Relaxed surfaces of HfCu2I6 (P-3)

Miller indices refer to the conventional cell with roughly a = 7.2 Å, c = 6.8 Å. A slab's termination, or an adsorbate's site, needn't be the most stable one. Unless it was free, the lattice is the bulk crystal's, which may come from another functional.

A (11-22) slab (10 Cu, 5 Hf and 30 I atoms), relaxed in r2SCAN+rVV10 with the first 19 atoms held:
45
Lattice="9.9013 0 0 0 12.421 0 0 0 29.0074" pbc="T T F"
Hf 7.304 6.21 12.031
I 4.438 1.954 12.445
I 4.479 6.294 12.405
I 4.333 10.384 12.544
Cu 8.31 2.07 13.088
Cu 3.702 4.14 13.447
I 7.679 8.248 13.991
I 7.574 4.257 14.09
I 7.533 12.337 14.13
Hf 4.707 0 14.504
I 1.882 0.084 14.878
I 1.841 8.164 14.917
I 1.736 4.173 15.017
Cu 5.713 8.281 15.56
Cu 1.105 10.351 15.92
I 5.082 2.037 16.463
I 4.936 6.127 16.602
I 4.977 10.467 16.563
Hf 2.11 6.21 16.976
I 9.496 2.092 7.621
I 9.697 10.33 7.57
I 2.869 0.117 9.107
Hf 0.171 12.349 9.319
I 6.759 8.189 9.888
I 7.098 12.413 9.877
Cu 8.44 2.265 10.021
I 6.839 4.251 10.03
Cu 6.536 10.351 11.257
I 0.147 6.369 11.48
Cu 8.702 8.649 11.485
I 0.479 2.089 11.64
I 0.37 10.595 11.624
I 9.045 1.826 17.383
I 8.935 10.332 17.367
Cu 0.712 3.772 17.523
I 9.267 6.052 17.528
Cu 2.879 2.07 17.75
I 2.576 8.17 18.978
Cu 0.975 10.156 18.986
I 2.316 0.008 19.131
I 2.656 4.232 19.119
Hf 9.244 0.072 19.688
I 6.546 12.304 19.901
I 9.619 2.091 21.437
I 9.82 10.329 21.386

A (01-12) slab (8 Cu, 4 Hf and 24 I atoms), relaxed in r2SCAN+rVV10:
36
Lattice="7.1712 0 0 0 14.1735 0 0 0 28.796" pbc="T T F"
I 1.396 1.102 7.508
I 5.087 13.31 8.143
I 1.231 11.648 9.434
Hf 0.227 0.127 9.74
Cu 3.727 11.927 9.789
I 5.959 2.479 10.32
Cu 4.575 0.225 10.417
I 4.823 9.711 10.47
I 1.315 7.957 11.333
I 2.354 0.842 11.472
I 4.685 6.14 12.31
I 6.086 13.296 12.301
Cu 0.005 6.247 12.641
Hf 3.605 8.727 12.856
Cu 0.007 11.129 13.043
I 2.506 11.308 13.363
I 1.191 4.212 13.53
I 4.855 2.584 14.411
I 5.902 9.435 14.385
I 2.395 7.807 15.266
I 1.08 0.711 15.433
Cu 3.579 0.89 15.753
Hf 7.152 3.293 15.94
Cu 3.581 5.773 16.155
I 6.071 5.88 16.486
I 4.671 12.896 16.495
I 1.232 11.177 17.324
I 2.271 4.063 17.463
I 5.934 2.308 18.326
Cu 6.182 11.794 18.379
I 4.798 9.54 18.476
Cu 7.03 0.092 19.007
Hf 3.359 11.892 19.056
I 2.354 0.371 19.363
I 5.67 12.883 20.653
I 2.189 10.917 21.288

A (10-12) slab (8 Cu, 4 Hf and 24 I atoms), relaxed in r2SCAN+rVV10 with the first 16 atoms held:
36
Lattice="7.1712 0 0 0 14.1735 0 0 0 28.8765" pbc="T T F"
Cu 0 7.619 12.226
I 5.947 0.768 12.414
I 4.665 7.754 12.402
Hf 0 3.288 12.943
I 1.224 5.808 13.471
I 2.506 12.997 13.483
Cu 0 13.131 13.659
I 4.867 4.17 14.372
I 5.89 11.138 14.504
Cu 3.586 2.177 15.218
I 1.08 2.311 15.394
I 2.361 9.499 15.405
Hf 3.586 12.019 15.934
I 4.81 0.366 16.463
I 6.092 7.554 16.474
Cu 3.586 7.688 16.65
I 2.303 9.686 7.628
I 5.825 7.839 8.417
I 2.429 6.201 9.424
Cu 0.909 8.374 9.429
Hf 3.69 8.895 9.949
I 4.833 11.312 10.385
I 6.056 4.261 10.508
Cu 3.573 4.478 10.911
I 2.271 2.4 11.481
I 1.318 9.688 11.578
I 2.268 5.62 17.298
I 1.314 12.908 17.395
Cu 0.013 10.829 17.966
I 4.701 11.047 18.369
I 5.924 3.996 18.492
Hf 7.067 6.412 18.927
Cu 2.677 6.934 19.447
I 1.157 9.107 19.453
I 4.932 7.469 20.459
I 1.282 5.622 21.249

A (20-21) slab (8 Cu, 4 Hf and 24 I atoms), relaxed in r2SCAN+rVV10 with the first 18 atoms held:
36
Lattice="7.1712 0 0 -3.5856 15.0001 0 0 0 28.5774" pbc="T T F"
I 1.224 8.55 11.792
I 2.304 4.653 12.257
Cu 3.586 0.471 12.537
I 1.08 0.683 12.598
Hf 0 6.214 12.875
I -1.08 11.746 13.153
Cu 3.586 11.958 13.214
I 4.867 7.776 13.494
I 5.947 3.879 13.959
I 1.224 14.764 14.618
I 2.304 10.867 15.084
Cu 3.586 6.685 15.364
I 1.08 6.898 15.424
Hf 0 12.429 15.702
I 2.506 2.96 15.98
Cu 0 3.173 16.04
I -2.304 13.99 16.32
I -1.224 10.093 16.786
I 2.322 14.345 7.602
I 1.284 2.26 8.835
I -1.334 13.311 9.368
Cu 0.911 14.378 9.807
Hf 0.127 0.086 9.944
I -0.98 5.465 10.263
I 4.921 1.697 10.773
I 2.427 12.587 11.076
Cu 4.475 5.803 12.014
Cu 2.696 12.84 16.563
I 4.744 6.056 17.502
I 5.836 1.946 17.805
I 0.98 13.179 18.314
Hf 3.459 3.557 18.634
Cu -0.911 4.265 18.77
I 1.334 5.333 19.21
I 2.302 1.383 19.742
I 4.85 4.298 20.976

A (2-1-15) slab (18 Cu, 9 Hf and 54 I atoms), relaxed in r2SCAN+rVV10 with the first 45 atoms held:
81
Lattice="12.421 0 0 6.2105 19.184 0 0 0 29.9829" pbc="T T F"
I 8.248 14.088 12.347
I 16.678 14.223 12.295
I 12.337 14.277 12.275
Cu 10.351 5.261 12.352
Hf 12.421 9.131 12.439
I 4.173 4.175 12.532
Cu 14.491 13.001 12.526
I 8.164 4.039 12.584
I 12.505 3.986 12.604
Cu 4.14 1.911 13.628
I 14.458 10.737 13.623
I 6.127 10.926 13.551
I 10.467 10.872 13.571
Hf 6.21 5.78 13.715
I 10.384 0.824 13.808
Cu 8.281 9.65 13.802
I 6.294 0.635 13.88
I 1.954 0.688 13.86
I 4.257 7.522 14.847
I 12.337 7.575 14.827
I 8.248 7.386 14.899
Cu 16.561 17.744 14.904
Hf 12.421 2.43 14.991
Cu 2.07 6.299 15.078
I 14.375 16.522 15.136
I 10.384 16.657 15.084
I 6.294 16.468 15.156
I 6.127 4.224 16.103
I 10.467 4.171 16.123
I 2.037 4.035 16.175
Cu 10.351 14.393 16.18
Hf 12.421 18.263 16.267
Cu 8.281 2.949 16.354
I 12.505 13.117 16.432
I 8.164 13.171 16.412
I 16.594 13.306 16.36
I 4.257 0.82 17.399
I 12.337 0.873 17.379
I 8.248 0.685 17.451
Cu 4.14 11.042 17.457
Hf 6.21 14.912 17.544
I 10.384 9.955 17.636
Cu 8.281 18.782 17.631
I 6.294 9.766 17.708
I 14.375 9.82 17.688
I 12.467 17.499 7.469
I 10.443 14.183 8.364
I 14.299 14.062 8.593
I 6.205 14.037 8.785
Hf 12.573 16.066 9.758
I 4.277 10.743 9.921
Cu 10.383 12.19 9.904
Cu 16.346 13.403 9.9
I 8.274 10.747 10.013
I 12.468 10.717 10.079
Cu 10.173 14.747 10.819
I 10.368 17.371 10.95
I 14.543 17.458 10.977
Hf 6.325 12.443 11.099
I 10.407 7.509 11.235
I 6.295 7.326 11.314
I 14.352 7.399 11.264
Cu 4.128 8.601 11.332
Cu 14.503 15.442 18.651
I 8.224 16.534 18.748
I 16.701 16.645 18.719
I 12.337 16.717 18.669
Hf 12.306 11.6 18.884
I 4.089 6.585 19.006
I 8.263 6.672 19.033
Cu 8.458 9.296 19.164
I 6.163 13.326 19.904
I 10.358 13.296 19.97
Cu 14.707 10.64 20.083
Cu 8.248 11.853 20.079
I 14.354 13.301 20.062
Hf 6.059 7.977 20.225
I 12.426 10.006 21.198
I 4.332 9.981 21.39
I 8.188 9.86 21.618
I 6.164 6.544 22.514

A (0001) slab (4 Cu, 2 Hf and 12 I atoms), relaxed in r2SCAN+rVV10:
18
Lattice="7.1712 0 0 -3.5856 6.2105 0 0 0 25.1815" pbc="T T F"
I 4.875 0.068 7.479
I 1.207 1.954 7.479
I 4.674 4.188 7.479
Cu 0 4.14 7.799
Hf 0 0 9.165
Cu 3.586 2.07 10.625
I -1.081 2.035 10.847
I 2.363 4.257 10.847
I -1.283 6.129 10.847
I 4.868 0.082 14.334
I 1.222 1.954 14.334
I 4.666 4.175 14.334
Cu 0 4.14 14.557
Hf 0 0 16.016
Cu 3.586 2.07 17.382
I -1.089 2.023 17.702
I 2.378 4.256 17.702
I -1.29 6.142 17.702

A (10-10) slab (24 Cu, 12 Hf and 72 I atoms), relaxed in r2SCAN+rVV10 with the first 48 atoms held:
108
Lattice="6.827 0 0 0 28.685 0 0 0 33.6314" pbc="T T F"
Cu 1.459 0 13.71
I 1.677 4.665 13.743
Cu 1.459 7.171 13.71
I 1.677 11.837 13.743
Cu 1.459 14.342 13.71
I 1.677 19.008 13.743
Cu 1.459 21.514 13.71
I 1.677 26.179 13.743
I 5.15 2.361 13.827
I 5.15 9.532 13.827
I 5.15 16.704 13.827
I 5.15 23.875 13.827
I 5.15 5.89 15.697
I 5.15 13.061 15.697
I 5.15 20.232 15.697
I 5.15 27.403 15.697
Hf 0 3.586 15.781
Hf 0 10.757 15.781
Hf 0 17.928 15.781
Hf 0 25.099 15.781
I 1.677 1.282 15.864
I 1.677 8.453 15.864
I 1.677 15.624 15.864
I 1.677 22.795 15.864
I 1.677 4.81 17.734
I 1.677 11.981 17.734
I 1.677 19.153 17.734
I 1.677 26.324 17.734
I 5.15 2.506 17.818
I 5.15 9.677 17.818
I 5.15 16.848 17.818
I 5.15 24.02 17.818
Cu 5.369 0 17.851
Cu 5.369 7.171 17.851
Cu 5.369 14.342 17.851
Cu 5.369 21.514 17.851
Cu 1.459 3.586 19.921
Cu 1.459 10.757 19.921
Cu 1.459 17.928 19.921
Cu 1.459 25.099 19.921
I 1.677 1.08 19.954
I 5.15 5.947 20.038
I 1.677 8.251 19.954
I 5.15 13.118 20.038
I 1.677 15.422 19.954
I 5.15 20.289 20.038
I 1.677 22.593 19.954
I 5.15 27.461 20.038
I 5.112 13.073 7.512
I 5.164 20.218 7.516
I 5.169 27.425 7.525
I 1.531 1.298 7.625
I 5.235 5.842 7.613
I 1.652 8.302 7.576
I 1.5 15.603 7.587
I 1.521 22.769 7.601
Hf 6.824 7.149 9.38
Hf 6.789 14.053 9.377
Hf 6.72 21.338 9.402
Hf 6.713 28.586 9.408
I 5.061 9.388 9.504
I 4.887 16.512 9.511
I 4.887 23.694 9.517
I 4.899 2.195 9.573
Cu 0.561 2.741 9.617
I 1.668 11.977 9.557
Cu 0.547 16.995 9.6
I 1.745 19.238 9.6
Cu 0.555 24.197 9.59
I 1.734 26.428 9.598
I 1.799 4.913 9.731
I 1.67 1.159 11.516
I 1.632 8.406 11.546
I 1.659 15.507 11.509
Cu 5.519 17.834 11.544
I 1.66 22.69 11.511
Cu 5.564 3.6 11.578
Cu 5.404 10.718 11.583
I 5.178 13.222 11.635
I 5.214 20.355 11.634
Cu 5.547 25.026 11.555
I 5.212 27.527 11.642
I 5.24 6.071 11.666
Hf 0.082 0.015 21.92
Cu 6.222 4.478 21.948
I 5.046 23.703 21.914
I 5.064 9.382 21.967
Cu 6.213 11.637 21.968
I 5.066 16.545 21.955
Cu 6.205 18.787 21.986
Cu 6.157 25.952 21.965
I 5.119 2.169 22.058
I 1.912 4.863 22.052
Hf 0.089 7.29 22.099
I 1.9 12.045 22.058
Hf 0.098 14.412 22.112
I 1.891 19.226 22.058
Hf 0.094 21.541 22.105
I 1.832 26.37 22.106
I 1.794 1.315 24.006
I 5.295 5.86 23.971
I 1.642 8.353 24.042
I 5.275 13.046 23.972
I 1.628 15.546 24.042
I 5.254 20.227 23.967
I 1.591 22.738 24.041
I 5.045 27.119 24.125
Cu 6.811 28.615 24.69
